Relaxed surfaces of AsLiN2 (I-42d)

Miller indices refer to the conventional cell with roughly a = 4.8 Å, c = 7.6 Å. A slab's termination, or an adsorbate's site, needn't be the most stable one. Unless it was free, the lattice is the bulk crystal's, which may come from another functional.

A (114) slab (14 As, 14 Li and 28 N atoms), relaxed in r2SCAN with the first 20 atoms held:
56
Lattice="6.6494 0 0 3.3247 7.7213 0 0 0 25.803" pbc="T T F"
N 4.816 6.501 11.082
Li 4.987 4.424 11.168
As 8.312 4.424 11.168
N 8.482 6.207 11.255
N 3.495 1.209 11.926
As 3.325 6.853 12.013
Li 6.649 6.853 12.013
N 6.479 0.915 12.1
N 8.141 3.638 12.771
Li 1.662 1.561 12.858
As 4.987 1.561 12.858
N 5.158 3.344 12.945
N 3.495 6.067 13.616
Li 3.325 3.99 13.703
As 6.649 3.99 13.703
N 6.479 5.773 13.79
N 4.816 0.775 14.461
As 4.987 6.419 14.548
Li 8.312 6.419 14.548
N 1.833 0.481 14.635
N 1.073 0.657 5.166
N 1.197 1.251 6.074
N 5.322 4.057 7.74
Li 1.606 2.465 7.836
As 4.619 2.48 7.763
N 8.219 4.428 7.81
Li 3.316 4.816 8.524
As 6.753 4.825 8.625
N 6.477 6.583 8.77
N 4.831 1.685 9.383
As 4.886 7.213 9.362
N 1.837 1.324 9.497
Li 8.14 7.337 9.5
As 3.305 1.966 10.321
Li 6.653 2.016 10.336
N 6.801 4.063 10.287
N 3.159 3.767 10.4
N 6.814 3.183 15.305
As 3.336 1.109 15.414
Li 6.619 1.102 15.385
N 3.166 2.9 15.514
N 4.812 5.614 16.137
As 1.659 3.546 16.241
Li 4.965 3.595 16.178
N 8.437 5.33 16.311
Li 6.635 6.078 16.911
N 3.483 0.346 17.03
N 6.466 0.028 17.133
As 3.315 5.952 17.124
Li 1.582 0.773 17.709
N 1.388 2.767 17.853
As 4.986 0.53 18.111
N 5.163 2.375 18.285
As 6.508 3.435 18.615
N 3.441 5.12 18.632
Li 3.335 3.227 18.707

A (114) slab (14 As, 14 Li and 28 N atoms), relaxed in r2SCAN with the first 20 atoms held:
56
Lattice="6.6494 0 0 3.3247 7.7213 0 0 0 25.803" pbc="T T F"
N 4.816 6.501 11.082
Li 4.987 4.424 11.168
As 8.312 4.424 11.168
N 8.482 6.207 11.255
N 3.495 1.209 11.926
As 3.325 6.853 12.013
Li 6.649 6.853 12.013
N 6.479 0.915 12.1
N 8.141 3.638 12.771
Li 1.662 1.561 12.858
As 4.987 1.561 12.858
N 5.158 3.344 12.945
N 3.495 6.067 13.616
Li 3.325 3.99 13.703
As 6.649 3.99 13.703
N 6.479 5.773 13.79
N 4.816 0.775 14.461
As 4.987 6.419 14.548
Li 8.312 6.419 14.548
N 1.833 0.481 14.635
N 1.053 0.65 5.169
N 1.185 1.245 6.075
N 5.322 4.057 7.739
Li 1.608 2.463 7.832
As 4.616 2.481 7.763
N 8.219 4.425 7.809
Li 3.313 4.813 8.527
As 6.753 4.824 8.623
N 6.476 6.583 8.764
N 4.831 1.685 9.382
As 4.889 7.213 9.363
N 1.838 1.324 9.495
Li 8.138 7.337 9.501
As 3.305 1.967 10.322
Li 6.653 2.016 10.336
N 6.801 4.064 10.287
N 3.159 3.767 10.401
N 6.815 3.184 15.305
As 3.336 1.108 15.415
Li 6.619 1.101 15.389
N 3.165 2.899 15.515
N 4.815 5.612 16.133
As 1.659 3.544 16.245
Li 4.965 3.593 16.181
N 8.442 5.328 16.321
Li 6.634 6.076 16.914
N 3.482 0.344 17.029
N 6.464 0.025 17.134
As 3.324 5.949 17.126
Li 1.581 0.77 17.715
N 1.389 2.764 17.855
As 4.985 0.528 18.111
N 5.16 2.374 18.281
As 6.506 3.432 18.617
N 3.523 5.124 18.634
Li 3.329 3.232 18.709
